Relaxed surfaces of InAlTe3 (Cc)

Miller indices refer to the conventional cell with roughly a = 7.5 Å, b = 13.1 Å, c = 7.6 Å, beta = 110.3°. A slab's termination, or an adsorbate's site, needn't be the most stable one. Unless it was free, the lattice is the bulk crystal's, which may come from another functional.

A (010) slab (4 Al, 4 In and 12 Te atoms), relaxed in r2SCAN with the first 6 atoms held:
20
Lattice="7.539 0 0 2.6221 7.0766 0 0 0 25.2114" pbc="T T F"
In 5.067 3.533 11.443
Te 5.33 0.706 11.493
Te 2.538 4.56 11.462
Te 1.227 1.021 13.75
Te 6.641 4.244 13.718
In 6.378 7.071 13.769
Te 2.746 4.043 7.037
Te 5.146 0.974 7.268
In 2.457 6.604 7.854
Te 6.546 4.351 9.13
Al 1.596 3.514 9.296
Al 6.629 7.013 9.328
Te 1.525 0.841 9.665
Te 2.836 4.38 15.546
Al 5.318 3.475 15.884
Al 2.907 7.053 15.916
Te 5.235 0.813 16.082
In 1.146 3.065 17.358
Te 6.457 4.513 17.943
Te 1.435 0.504 18.174

A (130) slab (6 Al, 6 In and 18 Te atoms), relaxed in r2SCAN with the first 14 atoms held:
30
Lattice="7.5468 0 0 3.6177 12.4628 0 0 0 27.2505" pbc="T T F"
Te 2.414 7.203 11.044
Te 8.547 11.092 11.143
In 3.628 4.962 12.334
Al 4.852 1.026 12.371
Te 7.393 1.85 12.655
Te 4.697 9.868 12.652
Te 6.187 6.034 12.936
In 4.782 12.199 14.069
Al 7.316 4.021 14.248
Te 8.471 8.666 14.598
Te 3.723 0.755 14.758
Te 2.31 4.645 14.857
In 8.555 10.977 16.048
Al 2.232 7.041 16.085
Te 9.873 9.077 7.246
Te 6.276 8.362 9.016
In 10.304 11.171 8.952
Te 1.395 0.165 9.137
Al 3.767 7.974 9.052
In 7.382 5.486 10.08
Al 5.963 10.586 10.476
Te 3.66 2.68 10.808
Te 4.555 8.11 15.699
Te 11.04 12.176 16.681
Te 6.577 4.345 16.785
In 6.871 7.213 16.993
Al 4.473 9.884 17.589
Te 6.968 10.173 18.325
Te 9.341 6.642 18.636
Te 2.997 8.956 19.576

A (021) slab (6 Al, 6 In and 18 Te atoms), relaxed in r2SCAN with the first 12 atoms held:
30
Lattice="7.539 0 0 -1.1474 9.6413 0 0 0 28.1978" pbc="T T F"
Te 6.477 3.463 11.415
Te 3.893 9.016 11.976
Al 6.437 8.531 12.718
Te 2.374 5.226 12.857
Te 1.063 1.076 13.581
In 4.903 4.486 13.569
In 3.592 0.309 14.264
Te 6.351 6.695 14.677
Al 1.356 5.918 15.103
Te 5.166 2.376 15.451
Te 2.708 7.91 16.222
Te 1.271 3.822 16.782
Te 0.3 4.667 7.117
Te 6.09 0.806 8.028
Al 2.437 4.375 8.395
Te 3.955 6.353 8.359
In 0.852 0.277 9.337
In 6.345 5.408 9.348
Te 2.647 2.331 10.036
Al 5.156 1.455 10.349
Te 0.324 7.558 10.64
Al 3.788 3.429 17.525
Te 6.137 9.422 17.607
Te 4.973 5.55 18.285
In 1.156 8.837 18.537
In -0.047 4.85 19.235
Al 6.369 1.289 19.389
Te 3.734 1.559 19.434
Te 1.372 6.892 20.44
Te 0.049 2.712 21.047

A (110) slab (6 Al, 6 In and 18 Te atoms), relaxed in r2SCAN with the first 16 atoms held:
30
Lattice="7.5555 0 0 1.3082 7.4326 0 0 0 32.8705" pbc="T T F"
Te 3.36 4.519 12.202
In 6.117 5.266 12.202
Te 4.634 0.463 13.259
Al 7.192 1.159 13.391
Te 7.4 3.703 14.23
Te 2.272 7.029 14.926
Te 3.601 2.964 16.013
Al 5.944 3.88 16.49
Te 5.822 6.482 17.147
In 8.549 7.34 17.318
Te 7.154 2.521 18.423
In 2.356 3.269 18.423
Te 2.18 5.898 19.48
Al 4.739 6.594 19.612
Te 3.639 1.705 20.451
Te 6.066 5.032 21.147
Te 3.421 6.101 8.044
Te 4.571 1.843 8.67
Al 4.706 4.307 9.278
Te 7.368 4.82 9.767
Al 2.159 6.039 10.269
Te 0.59 1.141 10.917
In 3.359 1.785 11.121
Te 7.434 0.826 22.254
Al 2.137 2.032 22.713
Te 1.998 4.522 23.31
In 4.663 5.326 23.538
In 5.861 1.844 24.181
Te 3.366 0.587 24.585
Te 6.071 4.097 25.635
